Relaxed surfaces of InAuPd2 (P4/mmm)

Miller indices refer to the conventional cell with roughly a = 4.2 Å, c = 3.8 Å. A slab's termination, or an adsorbate's site, needn't be the most stable one. Unless it was free, the lattice is the bulk crystal's, which may come from another functional.

A (111) slab (7 Au, 7 In and 14 Pd atoms), relaxed in r2SCAN:
28
Lattice="5.6716 0 0 2.6479 5.0155 0 0 0 28.3575" pbc="T T F"
Au 4.124 2.487 7.14
In 8.303 5.006 7.085
Pd 6.971 2.513 7.25
Pd 5.477 4.991 7.25
Au 1.486 0.896 9.519
Pd 4.336 0.907 9.51
Pd 2.827 3.411 9.51
In 5.651 3.407 9.497
In 3.017 1.819 11.836
Pd 5.852 1.822 11.843
Pd 4.343 4.324 11.843
Au 7.174 4.325 11.837
In 0.376 0.227 14.179
Pd 3.212 0.227 14.179
Pd 1.7 2.734 14.179
Au 4.535 2.734 14.179
Au 1.897 1.143 16.521
Pd 4.728 1.144 16.515
Pd 3.219 3.647 16.515
In 6.054 3.65 16.522
Pd 6.244 2.057 18.847
Pd 4.734 4.562 18.847
Au 7.585 4.573 18.839
In 3.42 2.062 18.861
Pd 3.594 0.477 21.107
Pd 2.1 2.956 21.107
Au 4.946 2.982 21.218
In 0.768 0.463 21.273

A (212) slab (16 Au, 16 In and 32 Pd atoms), relaxed in r2SCAN:
64
Lattice="5.6716 0 0 -0.3758 17.5045 0 0 0 25.0504" pbc="T T F"
Au 1.35 1.365 7.299
Pd 4.205 1.308 7.369
In 2.572 16.453 7.814
In -0.045 7.752 7.886
Pd 2.836 7.743 8.001
Pd -0.238 16.51 7.997
Au 1.442 5.377 8.47
Au 4.109 14.131 8.501
Pd 4.314 5.424 8.605
Pd 1.275 14.179 8.637
In 2.967 3.051 9.031
In -0.051 11.772 9.054
Pd 0.128 3.004 9.163
Pd 2.82 11.784 9.25
Au 1.464 9.408 9.702
Pd 4.338 9.386 9.76
Pd 1.71 0.589 9.915
Au 4.513 0.581 9.945
Pd 0.206 6.917 10.548
In 3.018 6.925 10.54
In -0.005 15.67 10.586
Pd 2.84 15.672 10.564
Pd 1.704 4.494 11.159
Au 4.534 4.475 11.2
Au 1.498 13.257 11.24
Pd 4.344 13.285 11.203
In 0.371 2.104 11.849
Pd 0.177 10.841 11.795
In 3.017 10.828 11.812
Pd 3.198 2.101 11.871
Pd 1.688 8.442 12.461
Au 4.528 8.432 12.482
Au 1.519 17.17 12.568
Pd 4.36 17.16 12.589
In 0.38 5.993 13.202
Pd 3.225 5.996 13.179
In 3.03 14.773 13.238
Pd 0.199 14.761 13.255
Au 1.889 3.622 13.85
Pd 1.703 12.317 13.847
Au 4.549 12.345 13.811
Pd 4.719 3.604 13.891
Pd 0.546 1.181 14.503
In 3.405 1.173 14.511
In 0.38 9.931 14.465
Pd 3.207 9.93 14.487
Au 1.91 7.516 15.105
Pd 4.713 7.508 15.135
Pd 1.709 16.216 15.29
Au 4.583 16.193 15.348
Pd 3.228 13.818 15.8
Pd 0.624 5.093 15.887
In 3.457 5.046 16.019
In 0.427 13.829 15.996
Pd 2.109 2.673 16.446
Pd 4.772 11.423 16.413
Au 1.938 11.47 16.55
Au 4.981 2.72 16.58
Pd 3.587 0.354 17.049
Pd 0.614 9.092 17.053
In 0.796 0.345 17.165
In 3.475 9.148 17.237
Pd 2.218 6.789 17.682
Au 5.073 6.732 17.751

A (101) slab (12 Au, 12 In and 24 Pd atoms), relaxed in r2SCAN:
48
Lattice="5.6716 0 0 0 8.2822 0 0 0 31.3173" pbc="T T F"
Au 1.655 6.212 7.325
Pd 4.485 6.212 7.419
In 0.068 0.063 8.539
In 0.068 4.078 8.539
Pd 2.865 4.149 8.666
Pd 2.865 8.274 8.666
Pd 1.342 2.071 9.935
Au 4.193 2.071 9.892
Pd 1.319 6.212 10.064
Au 4.186 6.212 10.088
In 2.663 0.022 11.416
Pd 5.494 0.023 11.42
In 2.663 4.119 11.416
Pd 5.494 4.118 11.42
Au 1.147 2.071 12.824
Pd 3.986 2.071 12.813
Au 1.139 6.212 12.835
Pd 3.97 6.212 12.85
Pd 2.463 0.003 14.241
In 5.298 0.001 14.25
Pd 2.463 4.138 14.241
In 5.298 4.14 14.25
Pd 0.947 2.071 15.662
Au 3.783 2.071 15.652
Pd 0.95 6.212 15.655
Au 3.785 6.212 15.666
In 2.27 4.142 17.067
Pd 5.105 4.144 17.077
In 2.27 8.281 17.067
Pd 5.105 8.279 17.077
Au 0.758 2.071 18.482
Pd 3.598 2.071 18.467
Au 0.75 6.212 18.493
Pd 3.582 6.212 18.504
Pd 2.074 4.164 19.897
In 4.905 4.163 19.901
Pd 2.074 8.26 19.897
In 4.905 8.26 19.901
Au 3.382 2.071 21.229
Pd 0.577 2.071 21.253
Pd 0.554 6.212 21.382
Au 3.375 6.212 21.426
Pd 4.703 0.008 22.651
Pd 4.703 4.133 22.651
In 1.828 4.204 22.778
In 1.828 8.219 22.778
Pd 3.083 2.071 23.898
Au 0.241 2.071 23.992
